Relaxed structures: amorphous C76H24 at 2.705 g/cm³

A learned potential made each cell by melting and quenching, and DFT then relaxed it at 0 K.

A cell of the glass, at a fixed density (C89H28), relaxed in r2SCAN+rVV10:
117
Lattice="8.7658 0 0 0 8.7658 0 0 0 8.7658" pbc="T T T"
C 0.923 8.235 0.025
C 8.339 4.705 0.142
C 5.99 8.31 0.132
C 7.656 2.847 0.208
H 2.558 1.568 0.32
H 4.191 4.852 0.34
C 6.005 5.795 0.376
H 1.869 8.608 0.418
H 0.874 2.227 0.533
C 5.207 4.574 0.55
C 8.608 0.43 0.564
C 0.871 5.486 0.631
C 5.24 2.124 0.713
C 0.666 6.994 0.841
C 7.293 8.341 0.933
C 7.335 5.596 0.961
C 6.677 2.417 1.344
C 2.778 3.516 1.286
C 7.968 6.988 1.384
H 2.045 2.743 1.535
H 0.209 0.604 1.57
H 3.709 0.131 1.668
C 4.145 2.892 1.736
H 0.174 3.235 1.722
H 7.049 1.556 1.853
H 6.924 8.735 1.882
C 5.115 4.062 2.005
C 1.082 5.069 2.109
C 1.596 7.298 2.052
C 3.108 7.008 2.175
C 2.496 4.612 2.301
C 7.428 4.657 2.26
C 3.475 5.74 2.327
H 1.456 8.334 2.337
H 3.043 1.295 2.407
C 6.442 3.508 2.38
C 0.055 4.037 2.428
C 3.962 8.15 2.404
H 5.728 6.954 2.712
H 7.994 0.955 2.823
C 3.669 2.037 2.891
C 4.691 5.172 2.982
C 0.896 6.346 2.956
C 8.135 6.796 2.959
C 7.223 5.648 3.327
C 5.788 6.123 3.418
C 4.764 1.31 3.547
C 4.721 8.693 3.464
C 8.48 0.423 3.605
C 2.685 4.13 3.72
C 1.207 2.246 3.79
C 6.552 2.952 3.791
C 0.203 3.361 3.759
C 2.61 2.66 3.915
C 8.178 7.922 3.948
H 2.693 8.636 3.967
C 0.907 0.969 4.093
C 4.077 4.461 4.177
H 7.543 5.203 4.25
H 4.648 3.57 4.343
C 1.486 6.246 4.277
H 6.554 8.47 4.342
C 5.697 1.978 4.435
C 7.728 3.065 4.399
H 0.628 4.1 4.477
C 1.914 5.031 4.628
H 3.519 6.872 4.574
C 5.534 8.178 4.612
C 1.933 0.058 4.721
C 5.548 6.725 4.866
C 1.389 7.417 5.197
C 8.619 7.57 5.336
H 8.256 1.331 5.439
C 2.941 2.31 5.36
H 7.781 2.894 5.448
C 4.112 6.552 5.425
H 4.044 2.356 5.518
C 3.884 5.097 5.571
C 2.62 0.858 5.843
C 5.825 1.525 5.759
C 6.592 6.109 5.801
C 8.006 6.33 5.85
C 5.243 0.152 5.88
C 2.364 4.775 5.968
C 2.488 3.343 6.291
C 6.161 4.908 6.371
C 3.869 0.083 6.489
C 8.143 1.181 6.504
C 4.806 4.458 6.485
C 1.98 7.18 6.621
C 3.56 7.361 6.634
H 5.865 8.407 6.617
C 8.474 8.449 6.625
C 0.093 5.618 6.693
C 6.811 1.792 6.823
H 0.647 2.878 6.914
C 1.598 5.706 6.98
C 1.753 0.976 7.117
C 7.059 4.167 7.076
C 0.491 1.842 7.254
H 7.725 7.981 7.262
C 1.128 8.318 7.33
C 4.452 3.496 7.367
C 8.213 4.731 7.495
C 3.024 3.09 7.608
C 4.032 0.744 7.842
C 6.721 2.948 7.805
C 2.844 1.571 8.044
C 4.057 6.899 8.025
H 3.773 5.867 8.079
C 5.388 3.219 8.438
C 1.839 5.102 8.376
C 5.454 7.005 8.627
C 5.106 0.744 8.719
C 0.028 1.866 8.728
C 2.514 3.979 8.653
H 3.404 7.428 8.724

A cell of the glass, at a fixed density (C89H28), relaxed in r2SCAN+rVV10:
117
Lattice="8.7658 0 0 0 8.7658 0 0 0 8.7658" pbc="T T T"
C 4.223 1.889 0.026
C 2.281 8.217 0.069
H 8.215 8.384 0.136
C 8.003 1.793 0.188
H 1.819 5.717 0.422
C 5.903 6.719 0.364
H 8.557 6.737 0.386
C 3.186 7.053 0.406
C 6.619 3.595 0.526
C 0.021 4.617 0.521
C 5.74 8.095 0.491
C 6.606 2.055 0.573
C 1.607 1.76 0.853
C 1.027 5.367 1.048
C 1.964 0.352 1.178
C 0.175 1.885 1.171
C 5.61 4.373 1.197
C 5.46 5.723 1.22
H 2.273 3.672 1.289
C 7.727 4.203 1.289
C 3.906 2.203 1.381
C 2.498 2.681 1.675
C 3.488 6.878 1.704
C 5.637 0.004 1.8
C 6.171 1.479 1.906
H 4.565 0.121 1.97
C 4.97 2.358 2.242
H 3.292 4.457 2.196
H 6.734 7.048 2.225
H 8.468 7.719 2.174
C 4.549 6.055 2.335
C 1.105 5.557 2.423
C 2.162 0.079 2.468
C 8.546 1.871 2.522
C 5.251 3.803 2.53
C 7.682 4.419 2.674
C 2.793 7.555 2.819
C 6.162 7.783 2.788
C 7.282 1.552 2.882
C 4.094 4.703 2.862
C 2.15 2.566 3.126
C 0.113 4.876 3.206
C 2.025 6.308 3.167
C 8.487 7.899 3.243
C 5.111 6.957 3.422
H 0.394 8.702 3.406
C 2.003 1.12 3.494
C 6.428 4.022 3.476
C 0.78 2.084 3.553
H 0.094 7.016 3.731
H 4.461 0.93 3.81
C 7.139 8.205 3.808
H 3.977 2.626 3.929
H 6.654 3.035 3.877
C 3.852 7.671 3.939
C 7.017 0.923 4.168
C 3.032 3.105 4.215
C 3.516 4.544 4.251
H 5.995 1.064 4.419
C 2.52 5.733 4.443
C 4.018 0.263 4.555
C 0.346 4.759 4.587
C 5.8 6.354 4.668
C 2.618 0.86 4.825
C 6.048 4.797 4.761
H 1.129 8.122 4.769
C 0.158 2.38 4.937
C 6.859 7.333 4.953
H 5.248 2.367 5.101
C 3.39 6.795 5.056
C 8.273 3.752 5.159
C 1.367 5.328 5.242
C 7.92 1.278 5.325
C 2.657 2.287 5.443
C 4.548 4.723 5.411
C 1.776 8.568 5.511
C 4.637 6.217 5.653
C 4.793 0.4 5.829
C 7.115 4.373 5.784
C 8.406 0.038 6.032
C 4.982 1.876 6.034
C 1.261 2.489 5.978
C 2.642 7.542 6.048
C 7.622 7.615 6.064
H 7.51 5.283 6.228
H 1.226 3.48 6.38
C 3.713 2.56 6.522
H 6.599 3.743 6.525
C 7.336 1.723 6.646
H 3.293 8.17 6.614
C 0.931 0.144 6.731
C 4.044 4.067 6.653
C 1.303 5.512 6.692
C 5.072 8.341 6.902
C 6.042 2.024 6.991
H 0.262 5.641 6.972
C 4.879 6.827 7.002
C 2.078 6.713 7.106
C 0.959 1.603 7.172
H 1.674 4.676 7.278
C 7.472 7.131 7.359
C 8.329 1.798 7.62
H 6.285 5.303 7.636
C 6.192 6.376 7.733
C 3.287 2.067 7.844
C 3.687 4.799 7.757
C 1.183 7.798 7.826
C 3.528 6.315 7.867
C 5.588 0.098 8.124
H 2.932 0.067 8.197
C 1.877 2.159 8.214
H 1.597 3.222 8.209
H 6.746 3.838 8.244
H 8.746 4.361 8.243
C 5.616 1.585 8.334
C 8.535 7.479 8.372
H 3.304 4.242 8.597

A cell of the glass, at a fixed density (C89H28), relaxed in r2SCAN+rVV10:
117
Lattice="8.7658 0 0 0 8.7658 0 0 0 8.7658" pbc="T T T"
C 5.176 0.552 0.004
C 6.939 2.64 0.018
C 0.384 3.809 0.058
C 1.894 5.774 0.177
C 2.615 0.745 0.293
C 4.338 5.74 0.295
C 6.212 8.361 0.525
H 1.104 7.512 0.658
H 5.66 7.453 0.69
C 4 0.764 0.949
C 4.459 3.297 0.897
C 8.411 5.937 0.958
H 4.686 6.491 0.995
C 1.026 6.515 1.06
C 0.23 0.455 1.237
C 3.939 4.571 1.174
C 1.686 0.656 1.281
C 0.042 4.419 1.299
C 3.977 2.14 1.542
C 7.141 2.544 1.549
H 6.426 6.114 1.468
H 3.549 7.517 1.522
C 6.734 0.026 1.812
C 7.767 1.202 1.842
H 0.987 4.549 1.814
H 6.152 2.472 1.995
C 7.374 6.208 1.998
C 3.709 8.455 2.036
C 7.913 3.739 2.314
C 3.021 4.661 2.261
C 2.337 0.153 2.517
C 1.403 6.586 2.54
C 7.534 7.624 2.474
C 3.121 2.302 2.647
H 5.066 6.316 2.677
C 0.034 8.413 2.683
C 5.886 0.269 2.976
C 2.849 3.565 3.043
C 7.31 5.074 3.024
H 0.496 6.178 2.958
H 5.003 4.039 3.073
C 2.416 5.711 3.146
C 1.404 7.928 3.135
C 4.64 8.321 3.22
C 8.192 0.911 3.259
C 2.531 1.305 3.396
C 0.047 3.199 3.459
H 7.12 7.532 3.453
C 4.787 6.816 3.602
C 0.338 1.922 3.773
H 4.422 2.152 3.825
H 6.982 2.848 3.854
H 4.115 0.075 4.043
C 6.783 0.786 4.011
C 5.126 4.098 4.148
C 3.542 6.126 4.101
C 6.379 5.021 4.206
C 1.624 4.989 4.37
C 1.593 1.599 4.533
C 6.441 2.165 4.465
C 5.049 2.635 4.542
C 2.654 3.913 4.461
C 0.327 4.206 4.506
C 7.922 5.162 4.463
C 5.826 6.377 4.645
C 1.718 7.809 4.616
C 3.912 4.755 4.727
C 8.11 6.54 5.035
C 6.945 7.217 5.058
C 2.83 6.784 5.234
C 6.78 8.647 5.329
C 1.696 0.338 5.405
C 2.119 2.813 5.363
C 0.644 7.052 5.462
H 5.264 6.237 5.572
C 1.649 5.878 5.652
H 4.004 4.926 5.789
C 4.538 2.272 5.877
C 6.813 2.361 5.886
C 5.448 0.364 6.021
C 8.025 0.388 5.969
C 0.905 3.522 5.98
H 6.894 3.422 6.098
C 4.159 8.647 6.136
C 8.024 1.686 6.199
C 0.524 8.444 6.248
C 3.138 2.194 6.322
C 3.619 7.33 6.338
C 2.877 0.693 6.426
H 5.487 4.026 6.525
C 5.668 1.728 6.625
C 1.174 4.821 6.72
C 0.073 2.642 6.844
H 0.149 5.162 6.833
H 6.981 5.508 6.77
H 4.976 6.266 7.203
H 3.043 2.563 7.346
H 3.934 4.115 7.342
H 7.073 8.076 7.383
C 5.008 4.164 7.476
C 2.99 7.46 7.621
H 8.652 6.499 7.716
C 0.853 8.691 7.661
C 2.313 0.164 7.763
C 6.831 5.528 7.849
C 5.335 5.542 7.939
H 4.743 0.001 7.955
C 5.775 1.794 8.142
C 8.303 3.016 8.1
C 1.55 4.529 8.203
H 7.15 4.565 8.182
H 2.433 3.884 8.267
C 7.824 6.463 8.419
C 7.397 7.96 8.409
C 5.402 3.171 8.528
C 3.089 6.381 8.502
C 8.681 8.702 8.638

A cell of the glass, at a fixed density (C89H28), relaxed in r2SCAN+rVV10:
117
Lattice="8.7658 0 0 0 8.7658 0 0 0 8.7658" pbc="T T T"
C 2.552 0.855 0.043
H 0.867 2.075 0.339
C 4.581 4.964 0.294
C 5.582 6.049 0.411
C 0.637 6.58 0.366
C 4.875 1.12 0.465
H 7.29 3.254 0.559
C 5.208 3.631 0.638
H 1.618 4.084 0.564
C 3.484 1.768 0.676
H 4.445 7.589 0.704
C 8.38 7.74 0.767
C 3.253 5.524 0.877
C 2.403 8.314 0.911
H 8.215 4.478 0.995
H 7.629 1.645 1.261
C 2.046 4.751 1.305
H 7.6 7.273 1.304
C 3.72 7.819 1.531
C 0.193 0.042 1.648
H 3.263 2.172 1.644
C 0.947 5.771 1.619
C 6.048 6.374 1.747
C 8.523 1.335 1.78
H 6.176 7.458 1.819
C 5.383 0.938 1.874
C 8.441 4.941 1.935
H 6.383 0.51 1.952
C 3.61 6.466 2.134
C 5.203 3.471 2.213
H 2.289 4.144 2.155
C 1.471 8.36 2.182
C 0.489 2.382 2.446
C 4.35 0.005 2.483
C 7.293 5.747 2.469
H 3.502 0.707 2.689
C 5.291 2.186 2.733
C 4.964 6.059 2.69
C 1.362 6.85 2.712
C 8.691 3.712 2.946
C 1.629 1.981 3.078
C 4.864 4.601 3.064
H 7.667 6.564 3.081
C 1.925 0.61 3.153
H 6.808 5.097 3.169
H 7.152 2.298 3.308
C 2.707 6.532 3.405
H 0.507 6.881 3.356
C 7.54 3.21 3.691
H 7.146 8.26 3.716
C 2.489 2.875 3.775
H 7.885 1.076 3.902
C 5.24 6.908 3.91
C 4.605 8.247 3.869
H 3.442 2.473 4.037
C 0.736 4.373 4.006
C 2.098 4.133 4.081
H 0.079 8.445 4.141
C 5.358 1.866 4.156
C 7.858 0.08 4.292
C 4.256 4.639 4.334
C 2.354 0.154 4.387
C 3.203 7.74 4.369
C 2.917 5.319 4.459
C 5.241 0.604 4.694
C 6.958 3.749 4.764
H 0.969 7.165 4.765
C 0.187 5.199 4.919
H 0.822 2.3 5.024
C 5.737 2.925 5.216
C 7.545 5.059 5.166
C 5.621 6.607 5.188
C 4.534 3.801 5.395
C 6.95 6.216 5.536
C 0.98 6.355 5.47
C 2.088 0.663 5.601
C 7.559 0.105 5.741
C 2.419 6.006 5.82
C 3.279 7.312 5.84
C 1.097 1.722 5.885
C 5.987 0.544 6.039
C 4.776 7.127 6.296
C 7.688 7.346 6.318
C 8.544 1.09 6.475
C 5.743 2.042 6.541
C 3.837 3.559 6.54
C 2.54 8.43 6.628
C 0.367 6.897 6.694
H 3.678 1.675 6.911
H 4.802 6.232 6.922
C 7.954 2.317 7.108
C 1.437 2.675 7.111
C 5.553 8.224 7.095
C 4.43 2.424 7.189
C 2.541 3.843 7.244
C 0.144 3.324 7.348
C 2.139 5.363 7.272
C 1.255 7.98 7.365
C 6.716 2.534 7.501
C 8.502 4.599 7.601
C 6.911 7.52 7.579
C 3.358 0.205 7.741
C 0.326 0.39 7.696
C 0.606 5.749 7.703
H 4.432 4.867 7.983
C 7.142 4.873 8.012
H 3.709 6.732 7.989
C 4.653 0.085 8.108
C 6.61 6.127 8.198
C 1.293 1.512 8.299
H 2.821 3.647 8.268
C 2.828 6.265 8.364
C 7.823 8.496 8.404
C 6.556 3.605 8.599
C 4.509 2.473 8.701
C 1.817 7.329 8.678
H 7.18 0.53 8.754

A cell of the glass, at a fixed density (C93H30), relaxed in r2SCAN+rVV10:
123
Lattice="8.8971 0 0 0 8.8971 0 0 0 8.8971" pbc="T T T"
C 5.531 0.526 0.012
C 0.799 0.626 0.009
C 5.289 1.819 0.297
C 4.958 6.906 0.347
C 3.043 1.398 0.419
C 6.342 2.8 0.351
C 8.755 7.311 0.413
C 0.933 8.285 0.522
H 1.35 2.587 0.671
C 7.346 7.908 0.716
C 1.648 1.578 0.839
C 3.387 8.846 0.769
C 3.868 3.758 0.915
C 4.072 2.289 1.056
C 8.109 5.009 1.07
C 0.176 6.097 1.078
C 2.555 6.403 1.079
C 6.315 6.902 1.08
C 2.222 7.948 1.154
H 2.039 3.882 1.442
C 4.066 6.19 1.438
C 4.561 4.758 1.494
C 6.945 2.561 1.725
H 3.885 8.867 1.722
C 8.869 3.946 1.787
H 6.732 1.52 1.911
C 6.949 5.643 1.872
C 1.353 5.868 1.892
C 6.549 8.065 1.933
C 8.386 2.742 1.988
C 1.343 4.368 2.095
C 1.579 1.213 2.335
C 5.784 4.757 2.353
C 1.613 8.595 2.42
H 4.709 0.987 2.502
C 4.156 1.903 2.509
H 8.454 0.789 2.645
C 0.166 1.687 2.781
C 6.19 3.384 2.814
C 4.512 6.599 2.786
C 5.812 8.594 2.92
H 7.872 7.239 3.005
H 3.114 5.674 3.061
C 2.809 1.73 3.238
C 7.6 6.198 3.24
C 4.535 7.938 3.23
C 4.892 2.881 3.28
C 1.207 6.434 3.352
C 1.742 4.195 3.549
C 5.291 5.62 3.528
C 1.064 7.929 3.476
H 6.891 3.509 3.645
H 6.904 1.405 3.722
C 2.368 5.556 3.831
C 6.29 0.57 3.987
C 2.663 3.089 3.999
C 4.067 3.616 4.02
C 8.896 5.762 3.969
C 0.396 4.354 4.086
C 3.582 8.32 4.148
C 0.054 2.036 4.233
C 6.454 6.262 4.201
H 6.217 7.301 4.349
C 3.149 0.762 4.383
H 5.44 0.93 4.539
C 8.566 3.383 4.602
C 4.486 4.863 4.684
C 0.41 8.523 4.699
H 6.902 8.874 4.661
C 3.204 5.755 5.037
C 0.186 1.043 5.104
C 3.287 7.301 5.232
C 2.689 2.756 5.443
C 8.885 6.177 5.42
C 3.031 1.378 5.612
C 6.538 5.731 5.586
H 2.306 7.56 5.621
C 8.834 7.648 5.636
H 5.199 7.967 5.717
C 5.591 4.602 5.779
H 0.96 5.845 5.813
C 7.884 3.778 5.876
C 6.445 3.362 5.977
C 7.851 5.332 6.133
C 6.216 1.949 6.177
H 6.208 6.54 6.198
H 5.199 1.616 6.26
C 2.707 5.143 6.298
C 4.339 7.609 6.276
H 0.897 3.232 6.382
C 2.727 3.724 6.432
C 8.651 1.489 6.533
C 7.201 1.146 6.576
C 8.825 2.999 6.769
H 4.617 6.684 6.765
H 6.343 8.053 6.837
C 3.362 0.888 6.94
H 1.447 0.329 6.996
C 8.508 8.111 7.021
C 5.635 3.952 7.187
C 7.117 8.704 7.193
H 4.794 3.302 7.309
H 2.46 7.029 7.275
C 3.97 8.584 7.303
C 0.459 0.49 7.424
C 2.518 5.957 7.393
C 7.745 5.757 7.605
C 2.848 3.207 7.746
H 0.793 6.505 7.654
H 6.752 6.17 7.75
C 3.091 1.848 7.928
C 8.705 6.884 7.862
C 8.802 3.509 8.161
H 0.877 3.923 8.404
C 6.464 3.866 8.421
H 4.967 6.205 8.405
C 7.771 4.569 8.525
C 6.92 0.104 8.66
C 2.54 5.509 8.695
C 4.464 8.357 8.75
H 8.614 2.679 8.814
C 2.963 4.169 8.803
H 7.568 0.949 8.896

A cell of the glass, at a fixed density (C90H28), relaxed in r2SCAN+rVV10:
118
Lattice="8.7976 0 0 0 8.7976 0 0 0 8.7976" pbc="T T T"
H 2.479 4.987 0.049
H 4.006 5.606 0.03
C 1.839 0.469 0.151
C 8.481 8.292 0.622
H 1.564 6.208 0.746
C 3.819 6.098 0.97
C 8.349 6.765 1.043
C 4.176 7.409 0.996
C 2.088 1.129 1.506
C 3.595 1.613 1.484
C 0.782 6.034 1.464
C 0.458 4.591 1.682
C 8.581 1.886 1.836
C 1.108 2.253 1.759
C 1.447 3.613 1.755
C 2.826 3.975 1.8
C 7.924 4.204 1.839
C 8.293 0.425 1.861
C 3.79 3.049 1.861
C 7.603 2.87 1.999
C 6.869 5.169 1.989
C 3.239 5.357 1.996
C 7.337 6.534 2.085
C 6.895 0.2 2.224
C 5.949 1.139 2.206
C 5.585 4.936 2.292
C 4.202 8.126 2.288
C 4.548 0.768 2.381
C 6.243 2.543 2.371
C 5.107 3.517 2.365
H 1.152 6.44 2.392
C 1.762 8.794 2.481
C 6.565 7.652 2.568
C 0.475 8.609 2.797
C 5.266 7.445 3.16
C 2.877 8.201 3.175
C 5.043 5.917 3.308
C 3.556 5.719 3.378
C 7.605 7.009 3.538
C 5.535 3.078 3.744
C 8.772 7.75 3.762
C 4.417 0.827 3.93
H 2.422 1.541 3.854
H 8.504 4.601 3.893
H 7.63 2.214 3.955
C 2.967 6.968 4.027
H 3.134 3.676 4.097
H 7.645 0.516 4.207
C 2.978 0.665 4.196
H 0.774 3.273 4.201
H 7.183 4.097 4.342
C 3.002 4.715 4.378
C 1.595 5.172 4.369
C 0.493 4.263 4.54
C 1.653 6.513 4.499
C 5.043 8.275 4.499
C 5.044 1.99 4.583
C 5.74 5.564 4.584
C 7.567 1.463 4.732
C 6.156 4.103 4.673
C 7.044 6.326 4.732
H 0.825 1.458 4.799
C 0.686 7.479 4.969
H 7.787 5.661 5.136
C 4.046 7.293 5.145
H 4.323 2.39 5.301
C 6.239 1.495 5.432
C 0.002 1.67 5.471
H 6.958 7.065 5.502
C 2.759 0.395 5.627
H 0.121 4.186 5.565
C 4.719 5.995 5.644
C 5.833 0.08 5.693
H 2.106 3.062 5.717
C 3.606 5.007 5.79
C 6.274 3.765 6.135
H 4.023 4.089 6.174
H 1.713 5.528 6.188
C 3.258 7.943 6.164
C 0.4 7.966 6.167
H 6.631 8.328 6.154
H 8.342 8.596 6.297
H 5.064 0.137 6.441
C 6.396 2.49 6.531
C 2.509 1.222 6.633
C 0.376 2.199 6.626
C 1.873 2.518 6.631
H 8.51 6.056 6.591
C 2.597 5.562 6.793
C 5.456 5.996 6.925
H 4.395 2.696 7.045
C 6.341 4.869 7.085
C 2.476 7.068 7.13
C 1.025 7.46 7.427
C 0.17 6.191 7.564
C 3.44 8.086 7.617
C 8.393 2.533 7.843
C 2.465 3.205 7.831
C 5.563 7.014 7.826
C 6.9 2.179 7.893
C 2.137 4.64 7.893
C 0.707 4.836 7.872
C 2.888 0.649 7.967
C 3.933 2.832 8.012
C 8.459 4.011 7.993
C 7.294 4.863 8.072
C 6.83 7.26 8.273
C 6.461 0.838 8.35
C 5.153 0.58 8.502
H 4.505 3.607 8.52
C 7.79 6.222 8.5
C 4.63 7.958 8.451
C 7.286 8.489 8.55
H 6.467 2.921 8.579
C 0.898 8.39 8.633
C 3.992 1.474 8.674
H 0.1 2.036 8.658
H 1.928 2.784 8.67
